Relaxed structures from a DFT study of these cases:
- the reaction Mo(CO)6 → Mo(CO)5* + CO at a full inhibitor layer of bis(dimethylamino)dimethylsilane (bound by SiMe2(NMe2)2 + H* → SiC4H12N* + C2H7N; 2.1 per nm²), less one molecule per cell, on amorphous SiO2 with 4.1 OH per nm²
- Mo(CO)6 adsorbed on a full inhibitor layer of bis(dimethylamino)dimethylsilane (bound by SiMe2(NMe2)2 + H* → SiC4H12N* + C2H7N; 2.1 per nm²), less one molecule per cell, on amorphous SiO2 with 4.1 OH per nm²
- the reaction [C4H12NSi]* + Mo(CO)6 → [C4H12NSi]Mo(CO)5* + CO at a full inhibitor layer of bis(dimethylamino)dimethylsilane (bound by SiMe2(NMe2)2 + H* → SiC4H12N* + C2H7N; 2.1 per nm²), less one molecule per cell, on amorphous SiO2 with 4.1 OH per nm²
- the reaction Mo(CO)6 → Mo(CO)5* + CO at a full inhibitor layer of bis(dimethylamino)dimethylsilane (bound by SiMe2(NMe2)2 + H* → SiC4H12N* + C2H7N; 2.1 per nm²) on amorphous SiO2 with 4.1 OH per nm²
- Mo(CO)6 adsorbed on a full inhibitor layer of bis(dimethylamino)dimethylsilane (bound by SiMe2(NMe2)2 + H* → SiC4H12N* + C2H7N; 2.1 per nm²) on amorphous SiO2 with 4.1 OH per nm²
- the reaction [C4H12NSi]* + Mo(CO)6 → [C4H12NSi]Mo(CO)5* + CO at a full inhibitor layer of bis(dimethylamino)dimethylsilane (bound by SiMe2(NMe2)2 + H* → SiC4H12N* + C2H7N; 2.1 per nm²) on amorphous SiO2 with 4.1 OH per nm²

They can include metastable forms and reference structures, such as a clean host or a free molecule. Learned potentials proposed many of the starting structures, and made any amorphous part.

A slab (C17H45MoN3O65Si32), relaxed in r2SCAN+rVV10 with the first 34 atoms held:
163
Lattice="12.0481 0 0 -0.1842 12.0409 0 0 0 32.5" pbc="T T F"
H 6.495 8.504 6
H 1.397 2.37 6.221
H 5.891 4.253 6.189
H 11.44 11.547 6.236
O 0.269 11.591 6.618
O 0.771 2.226 6.933
O 8.161 3.645 7.092
H 10.633 4.226 7.212
Si 6.606 3.958 7.436
Si 6.571 8.685 7.449
Si 0.771 0.764 7.654
O 7.192 10.182 7.744
H 2.94 4.14 7.884
Si 9.444 3.98 8.027
O 5.941 2.668 8.148
O 7.549 7.546 8.092
O 5.076 8.57 8.086
O 2.237 0.405 8.21
O 6.488 5.182 8.481
O 9.145 0.083 8.704
O 11.695 0.874 8.784
O 9.067 5.368 8.81
O 3.884 10.753 8.875
O 9.703 2.679 8.951
Si 7.654 6.183 8.968
Si 7.948 10.878 9.001
Si 3.326 0.06 9.347
Si 10.2 1.178 9.301
Si 4.285 9.267 9.312
O 8.806 9.659 9.647
O 2.968 8.441 9.835
O 6.863 11.426 10.101
O 5.329 9.28 10.562
O 2.308 11.819 10.685
Si 3.011 4.302 9.334
O 3.007 5.897 9.472
O 4.471 1.165 9.659
Si 5.362 2.516 9.666
O 4.381 3.748 9.987
O 1.801 3.617 10.169
O 7.313 6.459 10.518
Si 2.845 7.026 10.584
O 6.532 2.623 10.799
O 10.33 1.087 10.905
Si 9.185 9.47 11.217
O 1.404 6.804 11.3
O 10.667 10.016 11.464
O 11.73 3.257 11.555
O 4.128 7.034 11.591
Si 1.295 3.322 11.683
Si 7.09 11.498 11.7
O 9.047 3.163 11.766
O 8.999 7.964 11.757
Si 10.456 2.345 11.935
Si 4.971 8.4 11.918
Si 7.606 2.45 12.004
Si 7.666 7.057 11.969
Si 2.003 0.305 12.132
O 7.927 0.867 12.091
O 8.154 10.355 12.101
O 1.984 1.94 12.219
O 0.298 11.871 12.315
O 6.407 7.948 12.518
O 1.657 4.59 12.668
O 5.819 11.308 12.675
Si 1.132 6.135 12.759
Si 11.413 10.643 12.752
O 3.986 9.252 12.872
O 7.959 5.888 13.03
O 0.305 9.422 13.249
O 11.655 6.176 13.332
O 2.728 11.611 13.255
O 10.748 1.813 13.423
O 7.107 2.837 13.503
O 1.888 7.184 13.764
O 10.323 11.244 13.81
Si 3.367 10.291 13.958
H 7.892 10.222 14.157
Si 1.121 8.528 14.321
Si 5.95 11.312 14.325
Si 10.307 0.692 14.501
Si 8.531 5.632 14.523
O 9.289 4.191 14.609
H 4.244 5.394 14.731
O 6.219 0.79 14.838
Si 7.379 1.906 14.828
H 5.594 8.064 14.826
O 7.206 10.424 14.803
O 8.771 1.081 14.878
Si 11.211 6.597 14.866
O 9.608 6.813 14.871
O 2.281 9.5 14.881
O 4.57 10.74 14.922
H 10.091 4.169 15.15
O -0.04 7.957 15.31
H 4.892 4.014 15.632
O 7.33 5.582 15.586
C 4.577 5.056 15.719
O 11.219 0.737 15.814
H 1.854 3.535 15.804
O 11.569 5.41 15.891
C 5.617 7.909 15.904
O 3.369 1.034 16.202
O 7.098 2.765 16.198
H 7.305 3.715 16.162
Si 5.952 6.146 16.325
H 4.645 8.216 16.301
H 6.368 8.585 16.316
H 3.716 5.082 16.385
H 2.324 6.735 16.449
H 10.512 9.774 16.438
H 8.989 10.644 16.572
H 0.605 2.67 16.69
C 4.272 1.332 16.84
C 1.345 3.47 16.77
H 0.635 9.968 17.023
C 9.952 10.475 17.06
Si 0.552 5.087 17.168
Si 11.055 0.029 17.336
C 1.737 6.515 17.341
H 2.097 10.924 17.28
H 2.087 3.173 17.509
H 1.202 7.423 17.626
C 1.148 10.615 17.734
H 9.122 1.41 17.837
C 6.645 0.047 17.919
H 8.306 5.334 17.892
N 6.296 5.973 18.01
H 9.751 9.987 18.017
O 6.789 10.989 17.972
Mo 5.795 1.9 18.089
H 10.56 6.745 18.14
N 0.319 11.75 18.087
H 2.428 6.272 18.152
C 10.095 1.273 18.318
H 10.577 2.254 18.337
C 7.666 5.983 18.491
H 4.416 6.78 18.514
H 8.105 6.994 18.486
C 4.643 3.489 18.617
N 11.63 4.985 18.585
H 1.383 10.017 18.625
H 2.012 1.065 18.713
C 5.437 6.748 18.895
C 10.942 6.196 19.004
H 5.789 7.786 19.003
C 1.12 0.549 19.092
O 3.867 4.206 19.073
H 9.915 0.959 19.348
C 7.213 2.58 19.402
H 0.659 3.379 19.407
H 0.416 1.297 19.451
H 7.697 5.616 19.521
C 4.874 1.072 19.578
H 10.089 5.942 19.641
H 11.595 6.871 19.579
C 0.058 4.226 19.731
H 5.402 6.294 19.89
H 1.254 11.988 19.952
O 7.924 2.978 20.207
H 11.261 3.843 20.314
H 0.679 4.837 20.404
O 4.334 0.564 20.465

A slab (C12H45N3O60Si32), relaxed in r2SCAN+rVV10 with the first 34 atoms held:
152
Lattice="12.0481 0 0 -0.1842 12.0409 0 0 0 27.5" pbc="T T F"
H 6.495 8.504 6
H 1.397 2.37 6.221
H 5.891 4.253 6.189
H 11.44 11.547 6.235
O 0.269 11.591 6.618
O 0.771 2.226 6.933
O 8.161 3.645 7.092
H 10.633 4.226 7.212
Si 6.606 3.958 7.436
Si 6.571 8.685 7.449
Si 0.771 0.764 7.654
O 7.192 10.182 7.743
H 2.94 4.14 7.884
Si 9.444 3.98 8.027
O 5.941 2.668 8.148
O 7.549 7.546 8.092
O 5.076 8.57 8.086
O 2.237 0.405 8.21
O 6.488 5.182 8.481
O 9.145 0.083 8.704
O 11.695 0.874 8.784
O 9.067 5.368 8.81
O 3.884 10.753 8.875
O 9.703 2.679 8.951
Si 7.654 6.183 8.968
Si 7.948 10.878 9
Si 3.326 0.06 9.347
Si 10.2 1.178 9.301
Si 4.285 9.267 9.312
O 8.806 9.659 9.647
O 2.968 8.441 9.835
O 6.863 11.426 10.101
O 5.329 9.28 10.562
O 2.308 11.819 10.685
Si 3.012 4.297 9.333
O 3.032 5.893 9.463
O 4.474 1.16 9.66
Si 5.364 2.512 9.663
O 4.377 3.736 9.994
O 1.795 3.617 10.165
O 7.312 6.459 10.521
Si 2.86 7.021 10.574
O 6.546 2.621 10.778
O 10.349 1.104 10.905
Si 9.186 9.473 11.215
O 1.417 6.793 11.276
O 10.667 10.025 11.455
O 11.735 3.264 11.589
O 4.137 7.032 11.59
Si 1.301 3.324 11.685
O 9.01 7.965 11.742
Si 7.096 11.492 11.704
O 9.045 3.165 11.809
Si 4.979 8.398 11.917
O 7.967 0.856 12.031
Si 10.457 2.347 11.953
Si 7.605 2.428 11.99
Si 7.674 7.067 11.968
Si 2.001 0.304 12.128
O 8.146 10.339 12.11
O 1.986 1.938 12.221
O 0.302 11.86 12.326
O 6.412 7.953 12.523
O 1.695 4.588 12.659
Si 1.156 6.132 12.738
Si 11.423 10.622 12.75
O 5.844 11.347 12.72
O 3.992 9.265 12.856
O 7.987 5.924 13.046
O 0.304 9.394 13.239
O 11.676 6.18 13.282
O 2.729 11.62 13.258
O 10.741 1.791 13.438
O 7.026 2.742 13.469
O 1.914 7.182 13.74
O 10.335 11.212 13.817
Si 3.353 10.283 13.943
H 5.047 4.656 14.229
Si 1.128 8.511 14.318
H 7.842 10.173 14.276
Si 5.918 11.31 14.373
Si 10.252 0.658 14.476
Si 8.497 5.78 14.583
O 8.696 0.981 14.775
Si 7.336 1.863 14.827
O 9.147 4.324 14.821
Si 11.271 6.55 14.838
H 4.426 3.144 14.898
O 9.689 6.862 14.854
H 4.389 7.13 14.853
O 2.278 9.495 14.87
O 7.111 10.347 14.879
O 4.529 10.727 14.939
O 6.152 0.77 14.951
C 4.518 4.22 15.078
H 3.507 4.646 15.114
O 0.01 7.916 15.324
H 8.688 3.805 15.509
O 7.289 6.089 15.587
H 5.382 8.319 15.701
O 11.768 5.368 15.789
C 4.81 7.396 15.825
O 11.059 0.714 15.863
H 1.588 0.809 16.046
O 7.351 2.831 16.113
H 10.241 9.525 16.139
H 6.567 3.494 16.198
N 5.261 4.458 16.326
Si 5.93 6.084 16.49
H 3.978 7.611 16.498
H 2.603 11.618 16.475
H 8.901 10.548 16.672
C 1.888 0.099 16.817
H 1.573 3.25 16.804
C 9.914 10.214 16.917
H 11.988 2.661 17.029
H 2.279 6.186 17.061
N 0.642 11.18 17.063
Si 11.042 11.677 17.115
H 4.43 2.775 17.261
C 0.686 3.344 17.436
Si 0.112 5.098 17.376
C 4.579 3.839 17.466
H 1.918 9.584 17.524
H 2.165 0.669 17.719
H 3.598 4.286 17.663
H 8.988 4.396 17.844
C 1.49 6.27 17.814
H 9.442 6.86 17.752
H 1.175 7.313 17.826
H 9.841 9.655 17.854
C 1.067 10.121 17.956
H 0.257 9.403 18.104
C 6.366 6.375 18.267
H 11.007 7.45 18.328
H 0.958 3.021 18.442
H 5.19 3.927 18.364
N 10.805 5.358 18.398
H 6.889 7.331 18.353
H 10.236 3.339 18.517
C 10.239 6.692 18.493
H 9.728 0.909 18.621
C 9.797 4.333 18.588
C 10.745 0.513 18.69
H 7.024 5.602 18.668
H 1.919 6.03 18.789
H 11.415 1.336 18.94
H 5.474 6.429 18.895
H 1.376 10.495 18.945
H 9.809 6.86 19.488
H 10.58 11.847 19.524
H 9.34 4.429 19.581

A slab (C18H45MoN3O66Si32), relaxed in r2SCAN+rVV10 with the first 34 atoms held:
165
Lattice="12.0481 0 0 -0.1842 12.0409 0 0 0 32.5" pbc="T T F"
H 6.495 8.504 6
H 1.397 2.37 6.221
H 5.891 4.253 6.189
H 11.44 11.547 6.236
O 0.269 11.591 6.618
O 0.771 2.226 6.933
O 8.161 3.645 7.092
H 10.633 4.226 7.212
Si 6.606 3.958 7.436
Si 6.571 8.685 7.449
Si 0.771 0.764 7.654
O 7.192 10.182 7.744
H 2.94 4.14 7.884
Si 9.444 3.98 8.027
O 5.941 2.668 8.148
O 7.549 7.546 8.092
O 5.076 8.57 8.086
O 2.237 0.405 8.21
O 6.488 5.182 8.481
O 9.145 0.083 8.704
O 11.695 0.874 8.784
O 9.067 5.368 8.81
O 3.884 10.753 8.875
O 9.703 2.679 8.951
Si 7.654 6.183 8.968
Si 7.948 10.878 9.001
Si 3.326 0.06 9.347
Si 10.2 1.178 9.301
Si 4.285 9.267 9.312
O 8.806 9.659 9.647
O 2.968 8.441 9.835
O 6.863 11.426 10.101
O 5.329 9.28 10.562
O 2.308 11.819 10.685
Si 3.011 4.297 9.335
O 3.013 5.893 9.475
O 4.472 1.162 9.661
Si 5.364 2.514 9.664
O 4.38 3.742 9.992
O 1.8 3.608 10.168
O 7.304 6.466 10.515
Si 2.854 7.025 10.584
O 6.547 2.623 10.778
O 10.358 1.106 10.904
Si 9.191 9.474 11.214
O 1.418 6.797 11.307
O 10.674 10.02 11.457
O 11.742 3.27 11.595
O 4.137 7.035 11.592
Si 1.308 3.32 11.689
O 9.011 7.964 11.735
Si 7.101 11.493 11.704
O 9.052 3.167 11.804
Si 4.981 8.4 11.919
O 7.978 0.857 12.021
Si 10.464 2.35 11.952
Si 7.612 2.428 11.987
Si 7.671 7.073 11.959
Si 2.007 0.299 12.132
O 8.153 10.342 12.109
O 1.989 1.933 12.226
O 0.311 11.849 12.334
O 6.414 7.959 12.523
O 1.716 4.581 12.665
O 5.855 11.353 12.727
Si 1.174 6.122 12.767
Si 11.43 10.613 12.755
O 3.996 9.265 12.86
O 7.983 5.92 13.025
O 0.309 9.379 13.24
O 2.742 11.621 13.259
O 10.748 1.789 13.434
O 11.706 6.131 13.351
O 7.042 2.739 13.469
O 1.928 7.177 13.768
O 10.345 11.205 13.823
Si 3.365 10.286 13.949
H 5.125 4.725 14.217
Si 1.139 8.514 14.329
H 7.87 10.192 14.297
Si 5.933 11.313 14.381
Si 10.268 0.656 14.476
Si 8.495 5.8 14.561
O 8.71 0.974 14.774
Si 7.353 1.861 14.828
H 4.484 3.197 14.833
O 9.162 4.354 14.81
O 9.677 6.901 14.814
Si 11.253 6.572 14.872
O 2.289 9.498 14.874
O 7.124 10.347 14.887
O 4.543 10.728 14.943
O 6.167 0.774 14.961
C 4.58 4.267 15.045
H 4.355 7.206 15.028
H 3.571 4.698 15.078
O 0.018 7.925 15.337
H 8.676 3.814 15.466
O 7.292 6.114 15.563
H 5.475 8.339 15.786
O 11.088 0.727 15.853
O 11.631 5.431 15.93
H 1.639 0.824 16.014
C 4.867 7.449 15.963
O 7.385 2.848 16.101
H 6.594 3.511 16.19
H 10.252 9.56 16.188
N 5.301 4.467 16.311
H 1.621 3.302 16.525
Si 5.978 6.083 16.531
H 2.658 11.641 16.456
H 2.289 6.288 16.607
H 4.107 7.709 16.702
C 1.937 0.116 16.788
H 8.935 10.596 16.757
H 0.004 2.753 16.912
C 9.953 10.257 16.973
N 0.694 11.188 17.024
Si 11.103 11.71 17.121
H 4.483 2.753 17.212
C 0.828 3.37 17.276
C 4.593 3.822 17.423
Si 0.314 5.137 17.374
H 9.508 4.512 17.523
C 1.724 6.33 17.544
H 9.961 6.823 17.496
H 3.595 4.24 17.578
H 1.999 9.634 17.553
H 2.203 0.684 17.694
H 1.393 7.361 17.666
H 9.907 9.708 17.918
C 1.121 10.156 17.953
H 0.327 9.42 18.093
H 1.214 2.946 18.201
H 5.157 3.926 18.348
C 6.506 6.272 18.295
H 2.406 6.091 18.359
C 10.497 6.75 18.449
H 7.073 7.201 18.399
C 10.016 4.409 18.489
H 11.264 7.523 18.484
H 10.411 3.4 18.575
H 7.148 5.45 18.618
N 11.106 5.407 18.623
C 10.887 0.593 18.684
H 9.874 1.005 18.659
H 11.584 1.411 18.871
H 1.393 10.552 18.942
H 5.656 6.327 18.978
H 9.286 4.563 19.287
H 9.784 6.937 19.253
H 10.758 11.965 19.547
O 2.832 3.951 20.198
C 1.793 4.422 20.351
C 0.847 7.114 20.641
O 1.352 8.145 20.605
Mo 0.015 5.263 20.836
C 11.297 3.4 21.2
O 10.897 2.374 21.514
C 10.348 6.074 21.618
O 9.432 6.509 22.151
C 0.7 5.229 22.685
O 4.155 0.605 23.205
O 1.103 5.213 23.762
C 4.598 11.995 23.878

A slab (C17H45MoN3O65Si32), relaxed in r2SCAN+rVV10 with the first 34 atoms held:
163
Lattice="12.0481 0 0 -0.1842 12.0409 0 0 0 32.5" pbc="T T F"
H 6.495 8.504 6
H 1.397 2.37 6.221
H 5.891 4.253 6.189
H 11.44 11.547 6.236
O 0.269 11.591 6.618
O 0.771 2.226 6.933
O 8.161 3.645 7.092
H 10.633 4.226 7.212
Si 6.606 3.958 7.436
Si 6.571 8.685 7.449
Si 0.771 0.764 7.654
O 7.192 10.182 7.744
H 2.94 4.14 7.884
Si 9.444 3.98 8.027
O 5.941 2.668 8.148
O 7.549 7.546 8.092
O 5.076 8.57 8.086
O 2.237 0.405 8.21
O 6.488 5.182 8.481
O 9.145 0.083 8.704
O 11.695 0.874 8.784
O 9.067 5.368 8.81
O 3.884 10.753 8.875
O 9.703 2.679 8.951
Si 7.654 6.183 8.968
Si 7.948 10.878 9.001
Si 3.326 0.06 9.347
Si 10.2 1.178 9.301
Si 4.285 9.267 9.312
O 8.806 9.659 9.647
O 2.968 8.441 9.835
O 6.863 11.426 10.101
O 5.329 9.28 10.562
O 2.308 11.819 10.685
Si 3.011 4.297 9.335
O 3.014 5.893 9.475
O 4.472 1.162 9.66
Si 5.364 2.514 9.663
O 4.38 3.742 9.992
O 1.799 3.608 10.167
O 7.305 6.466 10.516
Si 2.854 7.025 10.584
O 6.547 2.623 10.778
O 10.358 1.107 10.904
Si 9.19 9.474 11.215
O 1.418 6.797 11.307
O 10.673 10.02 11.458
O 11.742 3.272 11.594
O 4.136 7.035 11.593
Si 1.308 3.321 11.688
O 9.011 7.964 11.736
Si 7.101 11.494 11.704
O 9.051 3.168 11.803
Si 4.98 8.401 11.919
O 7.977 0.857 12.021
Si 7.612 2.429 11.986
Si 10.464 2.351 11.95
Si 7.671 7.073 11.96
Si 2.007 0.3 12.132
O 8.153 10.342 12.109
O 1.988 1.934 12.225
O 0.311 11.85 12.333
O 6.414 7.959 12.523
O 1.717 4.581 12.665
O 5.855 11.354 12.727
Si 1.174 6.122 12.767
Si 11.43 10.614 12.755
O 3.995 9.266 12.86
O 7.981 5.921 13.027
O 0.31 9.38 13.24
O 2.742 11.622 13.259
O 10.747 1.791 13.432
O 11.708 6.13 13.352
O 7.042 2.74 13.469
O 1.929 7.178 13.767
O 10.346 11.206 13.824
Si 3.365 10.287 13.95
H 5.118 4.716 14.218
Si 1.14 8.515 14.328
H 7.872 10.197 14.3
Si 5.933 11.314 14.381
Si 10.269 0.658 14.475
Si 8.499 5.795 14.56
O 8.711 0.975 14.773
Si 7.354 1.862 14.828
H 4.478 3.191 14.841
O 9.17 4.35 14.8
O 9.678 6.899 14.815
Si 11.255 6.572 14.873
O 2.287 9.5 14.875
O 7.123 10.348 14.887
O 4.543 10.729 14.943
O 6.167 0.775 14.96
C 4.574 4.261 15.049
H 4.37 7.196 14.999
H 3.565 4.692 15.081
O 0.018 7.926 15.336
H 8.692 3.812 15.464
O 7.301 6.1 15.572
H 5.488 8.332 15.758
O 11.09 0.734 15.85
O 11.636 5.432 15.932
C 4.875 7.445 15.936
H 1.631 0.826 15.98
O 7.388 2.848 16.101
H 6.597 3.509 16.191
H 10.277 9.563 16.201
N 5.297 4.465 16.313
H 2.655 11.656 16.444
Si 5.976 6.081 16.526
H 1.628 3.304 16.582
H 2.293 6.293 16.612
H 4.109 7.714 16.666
H 8.946 10.594 16.746
C 1.937 0.139 16.77
H 0 2.769 16.941
C 9.963 10.263 16.976
N 0.697 11.219 17.044
Si 11.101 11.726 17.126
H 4.468 2.758 17.214
C 0.82 3.386 17.315
C 4.591 3.825 17.428
Si 0.312 5.156 17.384
H 9.499 4.546 17.529
C 1.724 6.348 17.546
H 9.958 6.851 17.481
H 3.598 4.252 17.593
H 1.994 9.661 17.586
H 2.212 0.732 17.657
H 1.394 7.381 17.655
H 9.909 9.722 17.925
C 1.135 10.208 17.991
H 0.334 9.489 18.177
H 1.184 2.972 18.253
H 5.164 3.92 18.349
C 6.487 6.283 18.294
H 2.401 6.117 18.367
C 10.499 6.788 18.433
H 7.054 7.212 18.399
C 10.005 4.451 18.498
H 11.27 7.557 18.451
H 9.844 1.024 18.632
H 10.395 3.441 18.594
N 11.1 5.445 18.624
H 7.124 5.462 18.63
C 10.856 0.614 18.68
H 11.548 1.433 18.878
H 5.63 6.343 18.967
H 1.438 10.631 18.96
H 9.79 6.993 19.237
H 9.275 4.616 19.292
H 10.71 11.989 19.546
O 2.828 4.013 20.237
C 1.787 4.483 20.379
C 0.826 7.173 20.642
O 1.334 8.201 20.594
Mo 0.001 5.319 20.843
C 11.297 3.451 21.208
O 10.91 2.417 21.512
C 10.319 6.123 21.602
O 9.392 6.553 22.117
C 0.665 5.311 22.698
O 1.057 5.31 23.779

A slab (C14H34MoN2O66Si31), relaxed in r2SCAN+rVV10 with the first 34 atoms held:
148
Lattice="12.0481 0 0 -0.1842 12.0409 0 0 0 30" pbc="T T F"
H 6.495 8.504 6
H 1.397 2.37 6.221
H 5.891 4.253 6.189
H 11.44 11.547 6.236
O 0.269 11.591 6.618
O 0.771 2.226 6.933
O 8.161 3.645 7.092
H 10.633 4.226 7.212
Si 6.606 3.958 7.436
Si 6.571 8.685 7.449
Si 0.771 0.764 7.654
O 7.192 10.182 7.744
H 2.94 4.14 7.884
Si 9.444 3.98 8.027
O 5.941 2.668 8.148
O 7.549 7.546 8.092
O 5.076 8.57 8.086
O 2.237 0.405 8.21
O 6.488 5.182 8.481
O 9.145 0.083 8.704
O 11.695 0.874 8.784
O 9.067 5.368 8.81
O 3.884 10.753 8.875
O 9.703 2.679 8.951
Si 7.654 6.183 8.968
Si 7.948 10.878 9.001
Si 3.326 0.06 9.346
Si 10.2 1.178 9.301
Si 4.285 9.267 9.312
O 8.806 9.659 9.647
O 2.968 8.441 9.835
O 6.863 11.426 10.101
O 5.329 9.28 10.562
O 2.308 11.819 10.685
Si 3.018 4.294 9.331
O 3.001 5.889 9.472
O 4.472 1.165 9.661
Si 5.366 2.514 9.663
O 4.391 3.75 9.99
O 1.814 3.576 10.147
O 7.321 6.454 10.525
Si 2.845 7.024 10.58
O 6.557 2.625 10.774
O 10.342 1.078 10.899
Si 9.192 9.486 11.223
O 1.402 6.8 11.291
O 11.744 3.256 11.541
O 10.662 10.037 11.528
O 4.133 7.031 11.581
Si 1.315 3.305 11.666
O 9.014 7.971 11.733
Si 7.089 11.49 11.706
O 9.064 3.162 11.831
Si 10.486 2.324 11.921
Si 4.971 8.397 11.915
O 7.962 0.857 12.037
Si 7.6 2.422 11.996
Si 7.669 7.092 11.965
Si 2.011 0.28 12.144
O 8.148 10.35 12.106
O 1.972 1.917 12.224
O 0.325 11.814 12.377
O 6.409 7.973 12.511
O 1.711 4.578 12.625
O 5.84 11.348 12.72
Si 1.175 6.12 12.754
Si 11.407 10.619 12.843
O 3.992 9.248 12.871
O 7.963 5.979 13.076
O 2.767 11.602 13.252
O 10.756 1.815 13.408
O 11.724 6.104 13.382
O 0.23 9.36 13.37
O 7.065 2.788 13.475
H 9.316 3.883 13.575
O 1.941 7.184 13.732
O 10.351 11.261 13.914
Si 3.377 10.274 13.964
Si 1.144 8.474 14.374
H 8.004 10.412 14.423
Si 5.951 11.325 14.376
Si 10.3 0.736 14.535
O 9.32 4.238 14.474
Si 8.59 5.687 14.542
O 8.734 1.061 14.808
H 4.698 5.785 14.808
H 5.085 7.504 14.835
O 6.193 0.791 14.926
Si 7.35 1.92 14.856
Si 11.307 6.474 14.94
O 9.722 6.795 14.933
O 2.29 9.49 14.893
O 7.151 10.365 14.867
O 4.573 10.706 14.948
H 1.413 2.859 15.081
H 2.427 4.287 15.324
O 0.104 7.798 15.421
C 4.855 6.643 15.468
O 7.476 5.621 15.689
O 11.2 0.858 15.846
C 1.844 3.518 15.839
O 11.64 5.266 15.929
H 3.921 6.859 15.984
O 2.317 0.301 16.102
H 7.321 3.8 16.067
O 7.189 2.843 16.156
H 11.285 1.741 16.319
H 2.544 2.927 16.432
H 7.263 8.62 16.485
Si 6.285 6.361 16.615
Si 0.514 4.293 16.867
H 9.691 4.034 17.056
H 4.018 4.716 17.075
C 2.577 12.002 17.095
C 7.035 7.916 17.289
N 11.493 3.024 17.445
H 5.014 3.358 17.628
C 10.129 3.402 17.825
C 4.724 4.398 17.84
H 7.963 7.723 17.832
O 6.339 11.799 17.826
H 9.508 2.505 17.912
N 5.87 5.28 17.868
H 1.827 6.102 17.914
O 3.29 8.349 17.852
H 6.342 8.408 17.976
H 1.069 1.903 18.187
C 3.331 9.437 18.198
C 5.269 11.653 18.191
C 1.172 5.306 18.276
C 0.05 2.169 18.473
H 11.527 1.242 18.567
H 7.196 3.896 18.763
H 10.1 3.932 18.787
H 4.206 4.415 18.806
H 0.353 5.778 18.826
C 6.822 4.92 18.902
H 7.678 5.596 18.894
Mo 3.346 11.367 18.894
H 1.747 4.701 18.981
H 0.082 2.659 19.456
C 1.444 11.083 19.594
C 3.467 1.226 19.661
H 6.359 4.977 19.895
O 0.381 10.929 19.984
O 3.389 2.268 20.125
C 4.116 10.693 20.672
O 4.544 10.309 21.658

A slab (C14H34MoN2O66Si31), relaxed in r2SCAN+rVV10 with the first 34 atoms held:
148
Lattice="12.0481 0 0 -0.1842 12.0409 0 0 0 30" pbc="T T F"
H 6.495 8.504 6
H 1.397 2.37 6.221
H 5.891 4.253 6.189
H 11.44 11.547 6.236
O 0.269 11.591 6.618
O 0.771 2.226 6.933
O 8.161 3.645 7.092
H 10.633 4.226 7.212
Si 6.606 3.958 7.436
Si 6.571 8.685 7.449
Si 0.771 0.764 7.654
O 7.192 10.182 7.744
H 2.94 4.14 7.884
Si 9.444 3.98 8.027
O 5.941 2.668 8.148
O 7.549 7.546 8.092
O 5.076 8.57 8.086
O 2.237 0.405 8.21
O 6.488 5.182 8.481
O 9.145 0.083 8.704
O 11.695 0.874 8.784
O 9.067 5.368 8.81
O 3.884 10.753 8.875
O 9.703 2.679 8.951
Si 7.654 6.183 8.968
Si 7.948 10.878 9.001
Si 3.326 0.06 9.346
Si 10.2 1.178 9.301
Si 4.285 9.267 9.312
O 8.806 9.659 9.647
O 2.968 8.441 9.835
O 6.863 11.426 10.101
O 5.329 9.28 10.562
O 2.308 11.819 10.685
Si 3.019 4.294 9.331
O 3.006 5.889 9.472
O 4.472 1.164 9.661
Si 5.366 2.514 9.663
O 4.391 3.749 9.99
O 1.815 3.579 10.149
O 7.319 6.455 10.523
Si 2.848 7.024 10.58
O 6.557 2.623 10.773
O 10.342 1.078 10.899
Si 9.192 9.486 11.223
O 1.404 6.798 11.29
O 11.744 3.256 11.541
O 10.661 10.038 11.531
O 4.133 7.032 11.583
Si 1.315 3.305 11.668
O 9.015 7.97 11.731
Si 7.09 11.489 11.707
O 9.064 3.162 11.83
Si 10.485 2.324 11.92
Si 4.971 8.399 11.917
O 7.964 0.856 12.038
Si 7.6 2.421 11.996
Si 7.669 7.093 11.962
Si 2.01 0.28 12.144
O 8.147 10.349 12.107
O 1.972 1.917 12.224
O 0.323 11.816 12.376
O 6.412 7.975 12.51
O 1.71 4.577 12.629
O 5.842 11.349 12.723
Si 1.175 6.12 12.753
Si 11.405 10.622 12.846
O 3.992 9.252 12.871
O 7.965 5.976 13.068
O 2.762 11.601 13.255
O 10.754 1.816 13.408
O 11.722 6.108 13.374
O 0.229 9.363 13.373
O 7.063 2.787 13.473
H 9.315 3.879 13.57
O 1.941 7.184 13.732
O 10.35 11.265 13.917
Si 3.375 10.274 13.967
Si 1.144 8.474 14.374
H 7.996 10.401 14.428
Si 5.95 11.326 14.379
Si 10.299 0.741 14.538
O 9.318 4.235 14.469
Si 8.591 5.684 14.534
O 8.734 1.07 14.816
H 4.732 6.156 14.84
O 6.195 0.791 14.93
Si 7.348 1.926 14.859
Si 11.306 6.472 14.933
O 9.721 6.794 14.926
H 5.328 7.813 14.942
O 2.29 9.487 14.896
O 7.144 10.361 14.876
O 4.57 10.71 14.95
H 1.446 2.834 15.146
H 2.424 4.292 15.348
O 0.103 7.795 15.419
C 4.995 6.957 15.536
O 7.473 5.625 15.678
O 11.202 0.865 15.846
C 1.857 3.527 15.885
O 11.639 5.259 15.915
O 2.366 0.289 16.14
H 7.298 3.815 16.053
H 4.096 7.26 16.072
O 7.177 2.856 16.152
H 11.281 1.748 16.321
H 2.568 2.974 16.5
H 7.521 8.645 16.599
Si 6.39 6.464 16.654
Si 0.503 4.304 16.88
H 4.032 4.948 16.977
C 2.832 0.012 17.143
H 9.681 4.042 17.056
C 7.327 7.896 17.37
N 11.482 3.032 17.452
H 4.933 3.527 17.534
C 10.116 3.409 17.827
C 4.683 4.574 17.765
H 8.29 7.591 17.784
H 9.495 2.512 17.91
N 5.866 5.399 17.877
H 1.774 6.144 17.927
O 6.428 12 17.879
O 3.505 8.457 18.128
H 1.052 1.903 18.19
H 6.753 8.377 18.166
C 5.36 11.848 18.245
C 1.124 5.343 18.288
C 3.507 9.567 18.396
C 0.035 2.175 18.479
H 11.508 1.25 18.573
H 4.118 4.588 18.704
H 7.102 3.928 18.77
H 10.082 3.938 18.79
H 0.289 5.811 18.817
C 6.752 4.957 18.937
H 1.695 4.756 19.011
H 7.627 5.606 19.005
Mo 3.447 11.538 18.969
H 0.072 2.663 19.462
C 3.492 1.427 19.643
C 1.557 11.211 19.681
H 6.24 4.983 19.907
O 3.367 2.482 20.067
O 0.503 11.03 20.084
C 4.237 11.005 20.784
O 4.677 10.703 21.793
